Relaxed structures: Fm-3m HfN(100) on I-42d CuInTe2(001)

4 cells of HfN(100) on 1 of CuInTe2(001), with [01-1] along [100]; the film is strained by −2.7% and −2.7% in the plane and +1.0% along its normal. The learned potential PET-MAD placed the film on the substrate, for up to three pairs of terminations. DFT then relaxed up to 6 Å on each side of the interface, with the rest of the substrate held and the rest of the film rigid, and the same atoms of each slab alone.

The interface (8 Cu, 24 Hf, 8 In, 24 N and 16 Te atoms), relaxed in r2SCAN+rVV10:
80
Lattice="6.2088 0 0 0 6.2088 0 0 0 53.76" pbc="T T F"
Te 1.667 4.446 7.456
Cu 0.487 3.672 9.486
In 2.628 5.711 9.575
Te 1.563 1.746 10.892
Te 4.738 4.439 10.943
In 0.004 0.044 12.513
Cu 3.118 3.091 12.464
Te 4.444 1.552 14.039
Te 1.765 4.657 14.039
Cu 3.104 0 15.59
In 0 3.104 15.59
Te 1.552 1.34 17.141
Te 4.657 4.869 17.141
Cu 0 0 18.692
In 3.104 3.104 18.692
Te 4.869 1.552 20.243
Te 1.34 4.657 20.243
In 3.104 0 21.793
Cu 0 3.104 21.793
Te 1.552 1.765 23.344
Te 4.657 4.444 23.344
In 0 0 24.895
Cu 3.104 3.104 24.895
Te 4.444 1.552 26.446
Te 1.765 4.657 26.446
In 6.202 3.086 28.029
Cu 3.247 6.109 27.971
Te 1.774 1.428 29.448
Te 4.489 4.638 29.649
Cu 6.047 0.203 30.355
In 2.553 3.245 31.584
Te 4.957 1.591 32.146
Hf 5.189 0.359 34.712
Hf 5.195 3.418 34.712
Hf 2.088 3.476 34.748
Hf 2.099 0.368 34.834
N 0.53 5.011 34.758
N 3.653 5.01 34.792
N 0.572 1.908 34.889
N 3.605 1.918 34.947
N 5.198 3.459 36.926
N 2.09 0.345 36.95
N 5.198 0.353 36.958
N 2.09 3.469 36.958
Hf 0.541 1.911 37.121
Hf 3.644 1.911 37.125
Hf 0.527 5.007 37.124
Hf 3.656 5.005 37.121
Hf 2.092 0.353 39.285
Hf 5.196 0.352 39.297
Hf 2.092 3.458 39.293
Hf 5.196 3.458 39.285
N 0.536 1.905 39.44
N 3.648 1.905 39.445
N 0.542 5.01 39.433
N 3.642 5.01 39.435
N 2.092 0.354 41.641
N 5.196 0.354 41.641
Hf 0.54 1.906 41.641
Hf 3.644 1.906 41.641
N 2.092 3.458 41.641
N 5.196 3.458 41.641
Hf 0.54 5.011 41.641
Hf 3.644 5.011 41.641
Hf 2.093 0.352 43.915
Hf 5.197 0.352 43.915
N 0.542 1.905 43.922
N 3.647 1.905 43.922
Hf 2.093 3.457 43.915
Hf 5.197 3.457 43.915
N 0.542 5.01 43.922
N 3.647 5.01 43.922
Hf 0.544 1.906 46.092
Hf 3.649 1.906 46.092
Hf 0.544 5.01 46.092
Hf 3.649 5.01 46.092
N 2.097 0.354 46.325
N 5.202 0.354 46.325
N 2.097 3.458 46.325
N 5.202 3.458 46.325

The strained slab of Fm-3m HfN(100) alone (24 Hf and 24 N atoms), relaxed in r2SCAN+rVV10:
48
Lattice="6.2088 0 0 0 6.2088 0 0 0 25.6" pbc="T T F"
N 0.544 1.897 7.024
N 3.649 1.897 7.024
N 0.544 5.001 7.024
N 3.649 5.001 7.024
Hf 2.096 0.345 7.215
Hf 5.201 0.345 7.215
Hf 2.096 3.449 7.215
Hf 5.201 3.449 7.215
N 2.096 0.345 9.321
N 5.201 0.345 9.321
N 2.096 3.449 9.321
N 5.201 3.449 9.321
Hf 0.544 1.897 9.449
Hf 3.649 1.897 9.449
Hf 0.544 5.002 9.449
Hf 3.649 5.002 9.449
Hf 2.097 0.345 11.596
Hf 5.201 0.345 11.596
Hf 2.097 3.449 11.596
Hf 5.201 3.449 11.595
N 0.544 1.897 11.736
N 3.649 1.897 11.736
N 0.544 5.002 11.736
N 3.649 5.002 11.736
N 2.097 0.345 13.934
N 5.201 0.345 13.934
Hf 0.545 1.897 13.934
Hf 3.649 1.897 13.934
N 2.097 3.449 13.934
N 5.201 3.449 13.934
Hf 0.545 5.002 13.934
Hf 3.649 5.002 13.934
Hf 2.098 0.344 16.208
Hf 5.202 0.344 16.208
N 0.547 1.896 16.215
N 3.652 1.896 16.215
Hf 2.098 3.448 16.208
Hf 5.202 3.448 16.208
N 0.547 5.001 16.215
N 3.652 5.001 16.215
Hf 0.549 1.897 18.385
Hf 3.654 1.897 18.385
Hf 0.549 5.001 18.385
Hf 3.654 5.001 18.385
N 2.102 0.345 18.618
N 5.207 0.345 18.618
N 2.102 3.449 18.618
N 5.207 3.449 18.618
